Relaxed point defects in MgZn5O6 (P63cm)

Each is one defect in a periodic cell, named by the atoms that it adds and removes. Nearby atoms may have rearranged, and its site needn't be the most stable one. Unless it was free, the lattice is the bulk crystal's, which may come from another functional.

One O vacancy (Mg6O35Zn30, charge +2), relaxed in r2SCAN:
71
Lattice="8.3917 4.8449 0 0 9.6899 0 0 0 10.4499" pbc="T T T"
O 0.013 0.017 1.944
O 2.778 4.847 1.944
O 5.603 9.674 1.945
O 2.778 1.607 1.954
O 5.596 3.231 1.976
O 0.019 6.445 1.952
O 5.599 6.484 1.954
O 2.798 8.076 1.975
Zn 4.658 4.854 2.592
Zn 1.876 6.475 2.633
Zn 4.642 8.076 2.634
Zn 1.874 9.671 2.634
Zn 4.657 11.297 2.597
Zn 7.471 12.918 2.592
Zn 2.231 3.227 2.758
Zn 7.274 6.144 2.759
Zn 7.279 10.01 2.76
O 1.868 3.246 4.615
O 4.65 4.851 4.554
O 1.869 6.449 4.589
O 7.471 6.455 4.614
O 4.676 8.09 4.59
O 1.85 9.7 4.589
O 7.447 9.691 4.618
O 4.668 11.299 4.559
O 7.468 12.935 4.555
Zn 5.597 3.237 5.214
Zn 2.799 8.079 5.218
Zn 0.002 3.235 5.259
Mg 2.812 4.87 5.254
Zn 0.02 6.498 5.256
Zn 5.558 6.464 5.254
Mg 0.013 9.669 5.255
Mg 5.567 9.697 5.257
Zn 2.816 11.277 5.255
O 0.001 3.229 7.246
O 5.595 3.231 7.183
O 2.812 4.849 7.2
O 5.588 6.441 7.209
O 2.798 8.076 7.192
O 5.585 9.703 7.203
O 2.819 11.309 7.211
O 8.379 11.321 7.211
O 8.386 14.521 7.201
Zn 0.96 1.574 7.783
Zn 0.956 4.888 7.785
Zn 6.479 8.074 7.784
Zn 3.747 3.24 7.853
Zn 6.525 4.83 7.854
Zn 3.723 6.473 7.857
Zn 0.947 8.077 7.857
Zn 3.724 9.681 7.858
Zn 6.515 11.319 7.854
O 0.942 1.593 9.797
O 3.724 3.243 9.823
O 6.544 4.839 9.824
O 0.943 4.852 9.797
O 3.719 6.45 9.823
O 0.931 8.082 9.823
O 6.505 8.075 9.796
O 3.74 9.682 9.823
O 6.517 11.289 9.823
Zn 8.39 8.068 9.956
Mg 2.795 4.846 10.422
Zn 5.582 6.439 10.407
Zn 2.797 8.072 10.44
Mg 0.006 9.687 10.421
Mg 5.591 9.685 10.423
Zn 2.819 11.302 10.407
Zn 8.382 11.317 10.404
Zn 5.595 12.916 10.428

One Mg vacancy (Mg5O36Zn30, charge -1, atomic moments summing to 0.9 μB), relaxed in r2SCAN:
71
Lattice="8.3917 4.8449 0 0 9.6899 0 0 0 10.4499" pbc="T T T"
Mg 2.8 4.845 0.007
Mg 5.595 9.685 0.01
O 2.806 1.621 1.958
O 0.004 3.24 1.958
O 2.799 4.841 1.974
O 0.002 6.447 1.961
O 5.587 6.463 1.961
O 2.807 8.068 1.962
O 5.596 9.689 1.973
O 5.584 12.912 1.959
Zn 1.861 3.22 2.621
Zn 4.674 4.844 2.616
Zn 1.863 6.466 2.616
Zn 7.442 6.488 2.599
Zn 4.661 8.067 2.619
O 0.001 9.689 2.58
Zn 1.9 9.686 2.599
Zn 7.465 9.687 2.623
Zn 4.66 11.305 2.624
Zn 7.443 12.889 2.596
O 1.876 3.249 4.593
O 4.647 4.847 4.589
O 1.875 6.447 4.588
O 7.424 6.537 4.609
O 4.67 8.088 4.584
O 1.949 9.698 4.609
O 7.449 9.693 4.587
O 4.67 11.297 4.588
O 7.422 12.855 4.609
Mg 0.003 0.005 4.913
Zn 2.807 1.625 5.234
Zn 0.005 3.243 5.233
Zn 5.59 3.231 5.228
Mg 2.8 4.849 5.228
Zn 0.003 6.456 5.227
Zn 5.589 6.466 5.227
Zn 2.805 8.073 5.227
Mg 5.596 9.69 5.213
O 0.003 0.004 6.997
O 0.004 3.235 7.21
O 2.797 4.841 7.195
O 5.59 6.46 7.198
O 2.803 8.07 7.197
O 5.596 9.688 7.18
O 2.804 11.307 7.211
O 8.391 11.297 7.201
O 5.59 12.913 7.203
Zn 0.898 1.55 7.799
Zn 6.599 4.839 7.811
Zn 0.893 8.134 7.814
Zn 6.525 8.066 7.842
Zn 3.727 9.681 7.844
Zn 6.529 11.304 7.847
Zn 3.734 3.23 7.86
Zn 0.932 4.848 7.861
Zn 3.731 6.463 7.862
O 1 1.726 9.714
O 6.396 4.84 9.713
O 0.996 7.959 9.715
O 3.727 3.224 9.828
O 0.934 4.836 9.829
O 3.727 6.449 9.826
O 6.515 8.092 9.815
O 3.755 9.686 9.816
O 6.513 11.277 9.817
Zn 5.624 6.434 10.42
Zn 8.384 8.039 10.426
Zn 2.762 8.085 10.421
Zn 2.773 11.277 10.427
Zn 8.389 11.35 10.427
Zn 5.638 12.938 10.426

One interstitial O atom (Mg6O37Zn30, charge -2), loosely relaxed in r2SCAN:
73
Lattice="8.3917 4.8449 0 0 9.6899 0 0 0 10.4499" pbc="T T T"
Zn 0.002 3.229 0.045
Mg 2.793 4.841 0.044
Zn 0 6.448 0.048
O 2.805 1.626 1.847
O 2.804 8.064 1.844
O 5.611 9.691 1.823
O 5.626 3.273 1.936
O 8.338 4.846 1.893
O 5.626 6.418 1.934
O 0.007 3.239 2.018
O 2.788 4.845 2.003
O 0.008 6.45 2.022
Zn 4.677 8.073 2.495
Zn 1.857 9.687 2.478
Zn 4.677 11.305 2.498
Zn 1.892 3.181 2.631
Zn 4.67 4.845 2.633
Zn 7.468 6.446 2.638
Zn 1.894 6.505 2.632
Zn 7.402 9.687 2.641
Zn 7.468 12.933 2.636
O 1.647 9.704 4.348
O 4.803 7.969 4.382
O 4.802 11.418 4.388
O 1.898 3.212 4.596
O 4.647 4.851 4.592
O 1.898 6.489 4.599
O 7.475 6.459 4.597
O 7.406 9.696 4.602
O 7.475 12.933 4.596
Zn 0.003 3.248 5.205
Zn 5.601 3.239 5.199
Mg 2.798 4.848 5.213
Mg 8.371 4.851 5.21
Zn -0.001 6.454 5.205
Zn 5.6 6.464 5.201
Zn 2.813 8.158 5.214
Zn 2.816 11.229 5.22
Mg 5.458 9.693 5.258
O 3.669 9.687 5.871
O 0.002 3.24 7.182
O 5.605 3.242 7.188
O 2.787 4.845 7.165
O 8.383 4.843 7.176
O 0.003 6.444 7.181
O 5.601 6.449 7.188
O 5.78 9.691 7.325
O 2.702 1.792 7.395
O 2.7 7.904 7.408
Zn 3.698 9.691 7.745
Zn 0.938 4.843 7.842
Zn 6.529 4.847 7.804
Zn 6.554 8.044 7.848
Zn 6.555 11.338 7.848
Zn 0.885 1.627 7.851
Zn 3.751 3.285 7.854
Zn 3.747 6.409 7.853
Zn 0.88 8.059 7.854
O 3.744 9.685 9.739
O 0.88 1.605 9.837
O 3.749 3.283 9.84
O 0.947 4.84 9.834
O 6.538 4.841 9.758
O 3.748 6.398 9.841
O 6.547 8.046 9.83
O 0.874 8.074 9.84
O 6.548 11.326 9.83
Zn 2.796 1.619 10.305
Zn 2.792 8.061 10.299
Mg 5.604 9.688 10.311
Zn 5.613 3.247 10.435
Mg 8.362 4.842 10.417
Zn 5.611 6.435 10.433

One interstitial O atom (Mg6O37Zn30, charge -1, atomic moments summing to 0.9 μB), relaxed in r2SCAN:
73
Lattice="8.3917 4.8449 0 0 9.6899 0 0 0 10.4499" pbc="T T T"
Zn 0 3.23 0.028
Mg 2.794 4.837 0.036
Zn 8.386 11.289 0.037
O 2.803 1.623 1.875
O 5.626 3.273 1.932
O 8.36 4.85 1.914
O 5.622 6.432 1.939
O 2.799 8.064 1.875
O 5.602 9.69 1.854
O 0.005 3.241 2.005
O 2.792 4.846 1.997
O 0.005 6.451 2.013
Zn 4.669 8.07 2.505
Zn 1.862 9.686 2.499
Zn 4.68 11.317 2.502
Zn 1.884 3.197 2.622
Zn 4.672 4.847 2.624
Zn 1.884 6.49 2.627
Zn 7.468 6.454 2.626
Zn 7.413 9.688 2.633
Zn 7.468 12.93 2.626
O 4.742 7.999 4.42
O 1.728 9.679 4.403
O 4.777 11.418 4.409
O 1.891 3.22 4.594
O 4.651 4.864 4.586
O 1.894 6.486 4.602
O 7.478 6.459 4.589
O 7.408 9.695 4.6
O 7.485 12.939 4.588
Zn 0.002 3.249 5.203
Zn 5.613 3.257 5.191
Mg 2.803 4.849 5.208
Mg 8.388 4.852 5.204
Zn 5.603 6.471 5.195
Zn 2.812 8.121 5.221
Mg 5.492 9.709 5.235
Zn 2.836 11.276 5.185
Zn 8.387 11.302 5.202
O 3.672 9.687 5.894
O -0.001 3.237 7.184
O 5.605 3.239 7.18
O 2.787 4.832 7.163
O 5.596 6.457 7.18
O 0.005 9.685 7.168
O 8.384 11.28 7.18
O 5.704 9.692 7.304
O 2.738 1.736 7.363
O 2.716 7.926 7.363
Zn 0.893 1.623 7.845
Zn 0.939 4.842 7.845
Zn 6.535 4.851 7.798
Zn 6.548 8.047 7.846
Zn 3.689 9.679 7.78
Zn 6.547 11.336 7.849
Zn 3.755 3.275 7.85
Zn 3.743 6.4 7.855
Zn 0.878 8.049 7.856
O 3.732 9.676 9.737
O 0.891 1.605 9.823
O 3.743 3.269 9.828
O 0.948 4.84 9.826
O 6.543 4.845 9.757
O 3.742 6.405 9.833
O 0.88 8.073 9.832
O 6.538 8.059 9.818
O 6.536 11.313 9.821
Zn 2.792 1.62 10.339
Zn 2.783 8.049 10.34
Mg 5.595 9.686 10.345
Zn 5.613 3.247 10.426
Mg 8.368 4.844 10.424
Zn 5.61 6.439 10.43

One interstitial Mg atom (Mg7O36Zn30, charge +2), relaxed in r2SCAN:
73
Lattice="8.3917 4.8449 0 0 9.6899 0 0 0 10.4499" pbc="T T T"
Zn 0.01 3.234 0.018
Mg 2.78 4.843 0.026
Zn 0.009 6.449 0.017
Zn 2.798 8.079 0.033
Zn 2.799 11.291 0.037
Mg 5.598 9.687 0.057
O 5.672 3.371 1.882
O 8.22 4.848 1.858
O 5.674 6.321 1.883
O 0.012 3.239 2.011
O 2.782 4.845 1.996
O 0.011 6.454 2.01
O 2.862 8.184 2.11
O 5.493 9.692 2.091
O 2.865 11.195 2.114
Zn 1.571 9.688 2.411
Zn 4.821 7.836 2.467
Zn 4.826 11.545 2.477
Zn 1.876 3.215 2.647
Zn 4.628 4.846 2.636
Zn 1.874 6.472 2.647
Zn 7.474 6.487 2.638
Zn 7.473 12.896 2.637
Zn 7.469 9.689 2.668
Mg 3.69 9.693 3.507
O 4.62 8.198 4.514
O 1.946 9.693 4.502
O 4.621 11.188 4.516
O 1.87 3.254 4.612
O 4.653 4.849 4.594
O 1.872 6.442 4.612
O 7.464 6.452 4.593
O 7.479 9.693 4.628
O 7.463 12.935 4.594
Zn 5.583 6.49 5.211
Mg 0.044 9.693 5.214
Zn 5.584 12.901 5.215
Zn 0.005 3.224 5.271
Mg 2.801 4.847 5.263
Zn 0.005 6.474 5.269
Zn 2.743 1.714 5.359
Zn 2.748 7.982 5.357
Mg 5.696 9.691 5.357
O 0.001 3.22 7.24
O 2.805 4.844 7.223
O 0.001 6.468 7.238
O 5.573 6.499 7.174
O 0.035 9.69 7.176
O 5.574 12.881 7.176
O 2.803 8.085 7.269
O 5.602 9.689 7.278
O 2.803 11.294 7.271
Zn 6.521 4.847 7.716
Zn 0.926 1.617 7.902
Zn 3.729 3.242 7.897
Zn 0.934 4.845 7.869
Zn 3.73 6.449 7.895
Zn 0.925 8.074 7.898
Zn 6.541 8.067 7.911
Zn 3.744 9.69 7.928
Zn 6.542 11.314 7.91
O 6.519 4.841 9.674
O 0.939 4.841 9.836
O 0.938 1.598 9.875
O 3.703 3.226 9.87
O 3.706 6.456 9.869
O 0.936 8.084 9.872
O 6.52 8.085 9.882
O 3.748 9.685 9.896
O 6.52 11.287 9.88
Zn 5.605 3.263 10.344
Zn 5.606 6.418 10.345
Mg 8.328 4.842 10.35

One interstitial Zn atom (Mg6O36Zn31, charge +2), loosely relaxed in r2SCAN:
73
Lattice="8.3917 4.8449 0 0 9.6899 0 0 0 10.4499" pbc="T T T"
Zn 3.682 9.692 1.358
O 2.795 4.844 1.948
O 8.349 4.843 1.935
O 5.547 9.689 1.91
O 5.606 3.259 1.95
O 5.611 6.431 1.951
O 2.802 8.097 1.974
O 8.383 8.079 1.967
O 2.797 11.282 1.975
O 8.383 11.301 1.966
Zn 1.843 3.257 2.622
Zn 4.651 4.845 2.62
Zn 1.843 6.427 2.622
Zn 7.46 6.465 2.625
Zn 7.47 9.688 2.627
Zn 7.455 12.908 2.623
Zn 4.758 7.897 2.787
Zn 1.631 9.672 2.812
Zn 4.748 11.485 2.788
O 1.874 3.235 4.572
O 4.645 4.85 4.577
O 1.875 6.466 4.57
O 7.465 6.452 4.582
O 7.422 9.695 4.575
O 7.464 12.936 4.58
O 4.668 8.091 4.672
O 1.836 9.694 4.691
O 4.666 11.297 4.673
Zn 5.612 3.27 5.249
Mg 2.789 4.85 5.205
Zn 8.39 8.085 5.202
Zn 8.389 11.305 5.201
Zn 2.781 1.642 5.275
Mg 8.347 4.848 5.273
Zn 5.612 6.428 5.251
Zn 2.784 8.059 5.276
Mg 5.606 9.694 5.298
O 0.011 3.239 7.17
O 5.605 3.241 7.2
O 2.792 4.845 7.16
O 8.372 4.844 7.21
O 0.012 6.449 7.169
O 5.604 6.447 7.203
O 2.795 1.617 7.252
O 2.796 8.071 7.252
O 5.598 9.689 7.264
Zn 0.9 1.619 7.799
Zn 3.746 3.26 7.792
Zn 0.939 4.845 7.829
Zn 3.745 6.431 7.795
Zn 6.555 8.046 7.804
Zn 0.901 8.071 7.801
Zn 3.725 9.69 7.817
Zn 6.555 11.335 7.804
Zn 6.523 4.845 7.866
O 0.89 1.594 9.785
O 3.766 3.272 9.779
O 0.966 4.839 9.807
O 6.538 4.841 9.818
O 3.768 6.406 9.782
O 6.569 8.041 9.777
O 0.89 8.085 9.785
O 6.567 11.33 9.778
O 3.765 9.682 9.867
Zn 2.709 1.779 10.252
Zn 2.711 7.9 10.255
Mg 5.753 9.685 10.285
Zn 0.019 3.234 10.436
Mg 2.816 4.84 10.435
Mg 8.376 4.84 10.425
Zn 0.016 6.444 10.436
Zn 5.626 6.454 10.423
Zn 5.626 12.918 10.423

O in place of one Mg atom (Mg5O37Zn30, charge +2), loosely relaxed in r2SCAN:
72
Lattice="8.3917 4.8449 0 0 9.6899 0 0 0 10.4499" pbc="T T T"
Mg 5.6 9.677 0.006
Zn 5.584 12.837 0.008
O 8.132 4.844 0.248
O 8.101 4.837 1.559
O 2.793 4.843 1.95
O 2.783 8.056 1.95
O 2.794 1.633 1.955
O 0.007 3.236 1.962
O 5.558 3.227 1.972
O -0.001 6.443 1.96
O 5.556 6.458 1.963
O 5.582 9.685 1.977
Zn 1.865 3.247 2.628
Zn 4.634 4.844 2.639
Zn 1.858 6.437 2.625
Zn 7.344 6.631 2.64
Zn 4.649 8.071 2.642
Zn 2.105 9.689 2.649
Zn 7.448 9.682 2.629
Zn 4.657 11.297 2.645
Zn 7.35 12.744 2.644
O 1.841 9.695 4.543
O 1.869 3.236 4.588
O 4.659 4.849 4.605
O 7.465 6.442 4.553
O 1.868 6.459 4.584
O 4.671 8.076 4.603
O 7.452 9.694 4.589
O 4.676 11.309 4.607
O 7.466 12.947 4.557
Mg 0.002 0.005 5.208
Zn 2.8 1.627 5.218
Zn 0.006 3.234 5.212
Mg 2.793 4.848 5.219
Zn 0.006 6.46 5.212
Zn 2.797 8.068 5.219
Mg 5.597 9.689 5.228
Zn 5.593 3.245 5.256
Zn 5.589 6.453 5.258
O 0.012 3.21 7.187
O 5.634 3.255 7.249
O 2.8 4.84 7.187
O 0.005 6.467 7.189
O 2.805 8.072 7.191
O 0.04 9.688 7.175
O 5.604 9.682 7.193
O 2.814 11.295 7.191
O 5.634 6.427 7.252
Zn 0.95 1.598 7.849
Zn 3.736 3.233 7.83
Zn 0.932 4.839 7.83
Zn 3.732 6.453 7.83
Zn 6.543 8.084 7.846
Zn 3.744 9.68 7.848
Zn 6.537 11.287 7.845
Zn 6.608 4.843 7.878
Zn 0.938 8.081 7.851
O 1.048 1.779 9.746
O 3.76 3.251 9.802
O 0.944 4.84 9.796
O 3.756 6.44 9.806
O 1.014 7.902 9.754
O 6.538 8.085 9.818
O 3.753 9.681 9.822
O 6.521 11.275 9.816
O 6.554 4.833 9.934
Zn 0.007 3.232 10.431
Mg 2.797 4.844 10.436
Zn 5.584 6.526 10.448
Zn 2.807 8.074 10.415
Zn 2.834 11.302 10.422
Zn 8.377 11.273 10.428

O in place of one Mg atom (Mg5O37Zn30, charge -2), loosely relaxed in r2SCAN:
72
Lattice="8.3917 4.8449 0 0 9.6899 0 0 0 10.4499" pbc="T T T"
Mg 2.813 4.846 0.004
Zn 2.869 8.111 0.022
Mg 5.588 9.701 0.002
Zn 8.316 11.295 0.093
O 0.186 8.411 0.19
O 5.643 12.911 1.93
O 0.007 3.23 1.961
O 2.823 4.824 1.976
O 5.572 6.474 1.966
O 2.797 8.056 1.982
O 5.587 9.679 1.963
O 2.815 11.309 1.963
O 0.007 6.343 2.098
Zn 7.529 12.886 2.53
Zn 1.861 3.214 2.616
Zn 4.703 4.816 2.59
Zn 1.88 6.431 2.626
Zn 7.419 6.515 2.607
Zn 4.65 8.073 2.627
Zn 1.88 9.693 2.562
Zn 4.681 11.327 2.58
O 8.379 4.886 2.705
Zn 7.429 9.618 2.677
O 1.87 3.26 4.594
O 4.645 4.847 4.571
O 1.892 6.434 4.604
O 7.401 6.582 4.62
O 4.655 8.105 4.579
O 1.953 9.7 4.596
O 7.421 9.679 4.632
O 4.669 11.305 4.551
O 7.432 12.85 4.594
Mg 8.379 4.876 4.864
Zn 2.809 1.629 5.218
Zn 0.001 6.448 5.205
Zn 5.568 6.478 5.215
Zn 2.795 8.078 5.22
Mg 5.568 9.704 5.223
Zn 5.606 12.918 5.207
Zn 0.01 3.254 5.28
Mg 2.811 4.84 5.255
O 8.365 4.907 6.933
O 2.805 1.638 7.185
O 5.576 3.227 7.168
O 2.793 4.852 7.218
O 5.557 6.519 7.168
O 2.792 8.078 7.19
O 8.39 8.132 7.236
O 5.568 9.704 7.178
O 8.388 11.313 7.185
Zn 0.858 8.194 7.66
Zn 0.89 1.581 7.818
Zn 6.573 4.884 7.752
Zn 6.52 8.096 7.848
Zn 3.699 9.704 7.846
Zn 6.523 11.322 7.828
Zn 3.741 3.236 7.904
Zn 0.934 4.89 7.922
Zn 3.727 6.473 7.886
O 6.27 4.911 9.607
O 1.178 7.986 9.557
O 0.997 1.751 9.704
O 3.714 6.468 9.842
O 6.511 8.123 9.816
O 3.763 9.714 9.812
O 6.49 11.261 9.784
O 3.743 3.238 9.852
O 0.933 4.899 9.882
Zn 2.745 1.617 10.414
Zn 0.004 3.191 10.414
Zn 5.633 6.464 10.423
Zn 5.71 12.98 10.372

O in place of one Mg atom (Mg5O37Zn30, charge -4), loosely relaxed in r2SCAN:
72
Lattice="8.3917 4.8449 0 0 9.6899 0 0 0 10.4499" pbc="T T T"
Mg 2.823 4.811 0.011
Zn 5.846 6.374 0.018
Zn 8.339 7.815 0.01
O 7.686 6.075 0.557
O 5.582 9.712 1.93
O 2.799 4.843 1.988
O 0.013 6.459 1.977
O 2.786 8.067 1.981
O 2.78 11.289 1.965
O 5.613 12.924 1.963
O 0.054 3.345 2.115
O 5.464 6.469 2.109
Zn 7.505 6.378 2.425
Zn 4.647 11.326 2.538
Zn 1.881 3.234 2.619
Zn 4.651 4.831 2.621
Zn 1.867 6.453 2.629
Zn 4.644 8.1 2.6
Zn 1.924 9.673 2.641
Zn 7.444 9.716 2.603
Zn 7.438 12.847 2.641
O 0.072 9.547 2.862
O 7.443 6.494 4.537
O 4.68 11.273 4.492
O 1.926 3.251 4.607
O 4.618 4.805 4.608
O 1.893 6.412 4.624
O 4.662 8.119 4.578
O 7.419 9.715 4.581
O 2.009 9.668 4.682
O 7.407 12.78 4.681
Mg 0.024 9.643 4.887
Zn 5.603 6.465 5.09
Zn 8.388 8.075 5.082
Mg 5.584 9.705 5.206
Zn 2.852 11.316 5.211
Zn 5.56 12.878 5.213
Mg 2.809 4.827 5.336
Zn 0.017 6.408 5.299
Zn 2.836 8.035 5.295
O 0.039 9.612 6.948
O 5.603 6.462 7.049
O 8.384 8.071 7.043
O 5.593 9.687 7.145
O 2.911 11.263 7.137
O 5.575 12.8 7.141
O 2.828 4.789 7.293
O 0.054 6.359 7.258
O 2.854 7.979 7.254
Zn 0.932 1.522 7.636
Zn 6.611 4.798 7.658
Zn 6.551 8.036 7.769
Zn 0.938 8.067 7.865
Zn 3.741 9.643 7.854
Zn 6.562 11.268 7.852
Zn 3.769 3.162 8.002
Zn 0.945 4.674 7.993
Zn 3.871 6.366 7.994
O 1.305 2.161 9.329
O 5.837 4.797 9.339
O 6.45 8.199 9.671
O 0.952 8.018 9.761
O 3.728 9.681 9.822
O 6.532 11.296 9.822
O 0.923 4.821 9.929
O 3.735 6.468 9.925
O 3.76 3.165 9.958
Zn 2.691 1.561 10.418
Zn 5.685 3.284 10.414
Zn 0.035 6.482 10.424
Zn 2.74 8.063 10.428
Mg 5.579 9.707 10.415

O in place of one Mg atom (Mg5O37Zn30, charge +1, atomic moments summing to 0.9 μB), loosely relaxed in r2SCAN:
72
Lattice="8.3917 4.8449 0 0 9.6899 0 0 0 10.4499" pbc="T T T"
Zn 5.577 6.502 0.003
Zn 5.583 12.834 0.021
O 8.123 4.945 0.288
O 8.135 4.855 1.668
O 2.787 4.842 1.943
O 2.787 1.626 1.959
O 5.558 3.223 1.986
O 5.553 6.458 1.971
O 2.778 8.057 1.955
O 8.39 8.082 1.964
O 5.582 9.684 1.968
O 8.39 11.291 1.966
Zn 1.857 3.244 2.618
Zn 4.631 4.842 2.63
Zn 1.856 6.434 2.621
Zn 7.367 6.591 2.629
Zn 4.649 8.073 2.629
Zn 2.048 9.686 2.625
Zn 7.448 9.684 2.625
Zn 4.653 11.293 2.634
Zn 7.375 12.784 2.625
O 1.831 9.692 4.535
O 1.87 3.238 4.581
O 4.653 4.847 4.596
O 7.462 6.441 4.555
O 1.871 6.453 4.582
O 4.671 8.08 4.594
O 7.448 9.693 4.586
O 4.676 11.3 4.597
O 7.468 12.948 4.552
Zn 2.797 1.624 5.216
Zn 0.004 3.234 5.218
Zn 5.595 3.242 5.25
Mg 2.794 4.844 5.223
Mg 8.387 4.851 5.215
Zn 0.004 6.463 5.218
Zn 2.795 8.07 5.217
Mg 5.598 9.688 5.231
Zn 5.591 6.452 5.255
O 0.01 3.213 7.186
O 2.802 4.839 7.183
O 5.629 6.422 7.242
O 0.008 6.468 7.186
O 2.81 8.075 7.183
O 0.017 9.69 7.167
O 5.611 9.678 7.191
O 2.818 11.293 7.182
O 5.636 12.941 7.239
Zn 0.949 1.594 7.847
Zn 3.74 3.228 7.829
Zn 0.934 4.841 7.834
Zn 3.735 6.454 7.831
Zn 0.939 8.095 7.841
Zn 6.546 8.07 7.846
Zn 3.748 9.684 7.843
Zn 6.543 11.287 7.844
Zn 6.603 4.839 7.904
O 1.057 1.758 9.754
O 3.762 3.25 9.802
O 0.943 4.844 9.802
O 3.745 6.436 9.806
O 1.025 7.926 9.751
O 6.537 8.069 9.819
O 3.773 9.681 9.816
O 6.53 11.27 9.818
O 6.519 4.814 9.934
Zn 0.014 3.22 10.428
Mg 2.796 4.838 10.426
Zn 0.001 6.45 10.433
Zn 2.819 8.082 10.418
Mg 5.614 9.669 10.449
Zn 2.838 11.294 10.421

O in place of one Mg atom (Mg5O37Zn30, charge -1, atomic moments summing to 0.9 μB), loosely relaxed in r2SCAN:
72
Lattice="8.3917 4.8449 0 0 9.6899 0 0 0 10.4499" pbc="T T T"
Mg 2.806 4.85 0.015
Zn 2.934 8.109 0.025
O 0.094 8.475 0.02
Mg 5.587 9.684 0.007
Zn 8.27 11.221 0.054
O 2.809 1.624 1.964
O 0.007 3.253 1.954
O 2.809 4.848 1.982
O 0.002 6.435 2.01
O 5.579 6.475 1.958
O 2.789 8.075 1.968
O 5.586 9.689 1.967
O 5.6 12.917 1.952
Zn 1.862 3.224 2.617
Zn 4.688 4.842 2.618
Zn 1.871 6.454 2.631
Zn 7.431 6.524 2.612
Zn 4.658 8.072 2.632
Zn 1.887 9.709 2.603
Zn 7.446 9.666 2.633
Zn 4.661 11.319 2.614
Zn 7.448 12.901 2.609
O 8.377 4.872 2.68
O 1.872 3.26 4.589
O 4.646 4.855 4.589
O 1.878 6.449 4.6
O 7.406 6.577 4.621
O 4.664 8.092 4.586
O 1.953 9.697 4.622
O 7.438 9.695 4.588
O 4.673 11.303 4.576
O 7.424 12.857 4.628
Mg 8.382 4.88 4.881
Zn 2.809 1.636 5.221
Zn 5.588 3.234 5.227
Mg 2.802 4.847 5.236
Zn 5.582 6.471 5.24
Zn 2.809 8.078 5.222
Mg 5.587 9.696 5.211
Zn 8.388 11.292 5.212
Zn 0.011 3.26 5.258
O 8.376 4.889 6.963
O 2.806 1.63 7.188
O 5.582 3.238 7.197
O 2.793 4.855 7.2
O 5.583 6.48 7.208
O 2.804 8.074 7.212
O 8.389 8.115 7.218
O 5.582 9.689 7.17
O 8.383 11.304 7.204
Zn 0.884 8.154 7.58
Zn 0.9 1.582 7.817
Zn 6.594 4.859 7.794
Zn 6.53 8.086 7.849
Zn 3.72 9.715 7.839
Zn 6.504 11.311 7.817
Zn 3.726 3.234 7.871
Zn 0.938 4.858 7.881
Zn 3.737 6.457 7.864
O 1.14 8.066 9.592
O 0.993 1.73 9.709
O 6.419 4.84 9.702
O 3.728 3.254 9.829
O 0.942 4.902 9.848
O 3.739 6.458 9.835
O 6.514 8.104 9.819
O 3.764 9.72 9.809
O 6.472 11.264 9.785
Zn 2.741 1.621 10.422
Zn 0.013 3.178 10.413
Zn 5.626 3.25 10.41
Zn 5.67 6.43 10.427

O in place of one Mg atom (Mg5O37Zn30, charge -3, atomic moments summing to 0.9 μB), relaxed in r2SCAN:
72
Lattice="8.3917 4.8449 0 0 9.6899 0 0 0 10.4499" pbc="T T T"
Mg 2.825 4.828 0.002
Zn 8.332 7.938 0.014
O 7.708 6.067 0.478
O 5.601 9.692 1.942
O 2.828 4.847 1.98
O 0.027 6.441 1.97
O 5.574 6.448 2.007
O 2.822 8.057 1.984
O 2.792 11.281 1.983
O 5.608 12.906 1.962
O 0.064 3.328 2.056
Zn 7.558 6.389 2.421
Zn 1.899 3.235 2.618
Zn 4.689 4.843 2.609
Zn 1.88 6.453 2.625
Zn 4.688 8.056 2.586
Zn 7.461 9.703 2.622
Zn 4.659 11.299 2.571
Zn 7.447 12.835 2.623
Zn 1.951 9.654 2.67
O 0.074 9.563 2.812
O 7.457 6.514 4.535
O 4.671 11.269 4.525
O 1.922 3.255 4.601
O 4.645 4.823 4.587
O 1.895 6.425 4.612
O 4.676 8.09 4.558
O 7.437 9.703 4.59
O 2.003 9.676 4.69
O 7.409 12.793 4.65
Mg 0.02 9.653 4.883
Zn 0.01 3.227 5.142
Zn 5.631 6.46 5.136
Mg 5.588 9.687 5.2
Zn 2.838 11.323 5.248
Zn 5.569 12.882 5.209
Mg 2.824 4.839 5.292
Zn 0.021 6.426 5.279
Zn 2.843 8.04 5.284
O 0.012 9.64 6.956
O 0.01 3.236 7.111
O 5.609 6.47 7.091
O 5.585 9.688 7.146
O 5.576 12.821 7.143
O 0.035 6.403 7.24
O 2.836 8.018 7.242
O 2.848 11.3 7.196
O 2.83 4.818 7.253
Zn 0.902 1.535 7.7
Zn 6.601 4.801 7.702
Zn 6.545 8.057 7.787
Zn 6.55 11.276 7.847
Zn 0.952 4.771 7.931
Zn 3.829 6.416 7.95
Zn 0.919 8.111 7.863
Zn 3.731 9.669 7.852
Zn 3.779 3.208 7.964
O 5.857 4.759 9.409
O 1.109 1.858 9.537
O 6.463 8.184 9.706
O 0.955 7.988 9.756
O 3.735 9.673 9.818
O 6.523 11.274 9.818
O 3.677 3.152 9.91
O 0.936 4.8 9.879
O 3.732 6.477 9.891
Zn 5.787 6.391 10.402
Zn 0.026 6.468 10.419
Zn 2.733 8.07 10.428
Mg 5.573 9.697 10.429
Zn 2.709 11.224 10.447
Zn 5.61 12.904 10.422
